Relaxed surfaces of BiVWO7 (P21)

Miller indices refer to the conventional cell with roughly a = 5.2 Å, b = 5.2 Å, c = 9.5 Å, beta = 105.8°. A slab's termination, or an adsorbate's site, needn't be the most stable one. Unless it was free, the lattice is the bulk crystal's, which may come from another functional.

A (001) slab (4 Bi, 28 O, 4 V and 4 W atoms), relaxed in r2SCAN+rVV10:
40
Lattice="5.154 0 0 0 5.2061 0 0 0 32.216" pbc="T T F"
O 1.092 2.645 7.363
O 4.005 0.057 7.462
V 3.851 0.024 9.006
W 1.243 2.606 9.039
O 2.283 0.943 9.355
O 2.837 3.58 9.362
O 4.922 1.415 9.596
O 0.146 4.04 9.596
O 1.562 2.467 11.423
Bi 1.317 0.313 11.531
Bi 3.725 2.917 11.513
O 3.481 5.074 11.622
O 4.899 1.437 13.441
O 0.118 4.018 13.434
O 2.21 0.985 13.684
O 2.753 3.555 13.679
W 3.799 0.006 13.998
V 1.191 2.632 14.029
O 1.025 2.669 15.574
O 3.97 0.026 15.674
O 3.598 2.629 16.542
O 1.388 0.066 16.642
V 1.222 0.029 18.187
W 3.768 2.609 18.218
O 4.815 0.952 18.537
O 0.203 3.588 18.532
O 2.296 1.415 18.782
O 2.669 4.04 18.775
O 4.086 2.471 20.594
Bi 3.842 0.314 20.703
Bi 1.096 2.916 20.685
O 0.851 5.07 20.793
O 2.268 1.437 22.62
O 2.646 4.018 22.62
O 4.731 0.977 22.854
O 0.13 3.546 22.861
W 1.17 0.003 23.177
V 3.716 2.627 23.21
O 3.562 2.66 24.754
O 1.321 0.041 24.853

A (001) slab (6 Bi, 42 O, 6 V and 6 W atoms), relaxed in r2SCAN+rVV10 with the first 24 atoms held:
60
Lattice="5.154 0 0 0 5.2061 0 0 0 41.3891" pbc="T T F"
O 1.026 2.667 15.574
O 3.969 0.026 15.673
O 3.598 2.629 16.543
O 1.388 0.064 16.642
V 1.221 0.027 18.187
W 3.768 2.607 18.219
O 4.814 0.95 18.537
O 0.203 3.586 18.533
O 2.295 1.414 18.782
O 2.668 4.04 18.776
O 4.082 2.47 20.595
Bi 3.841 0.313 20.703
Bi 1.095 2.916 20.686
O 0.853 5.073 20.794
O 2.268 1.437 22.613
O 2.641 4.017 22.607
O 4.733 0.983 22.856
O 0.122 3.553 22.852
W 1.168 0.004 23.17
V 3.714 2.63 23.202
O 3.548 2.667 24.747
O 1.338 0.026 24.846
O 0.966 2.629 25.716
O 3.91 0.064 25.816
O 1.108 2.65 7.358
O 3.998 0.058 7.456
V 3.851 0.027 9.001
W 1.246 2.609 9.034
O 2.284 0.944 9.355
O 2.839 3.582 9.365
O 4.923 1.418 9.587
O 0.148 4.042 9.589
O 1.561 2.468 11.423
Bi 1.32 0.315 11.53
Bi 3.725 2.919 11.511
O 3.483 5.074 11.622
O 4.898 1.436 13.44
O 0.118 4.017 13.434
O 2.209 0.981 13.683
O 2.754 3.552 13.679
W 3.8 0.005 13.997
V 1.192 2.63 14.029
V 3.744 0.027 27.36
W 1.136 2.608 27.392
O 2.182 0.949 27.711
O 2.727 3.584 27.706
O 0.037 4.039 27.949
O 4.818 1.414 27.956
O 1.453 2.471 29.767
Bi 1.211 0.316 29.878
Bi 3.616 2.918 29.859
O 3.375 5.071 29.966
O 4.788 1.439 31.8
O 0.013 4.021 31.803
O 2.097 0.979 32.024
O 2.652 3.547 32.034
W 3.69 0.006 32.355
V 1.085 2.63 32.388
O 0.938 2.661 33.933
O 3.828 0.047 34.031
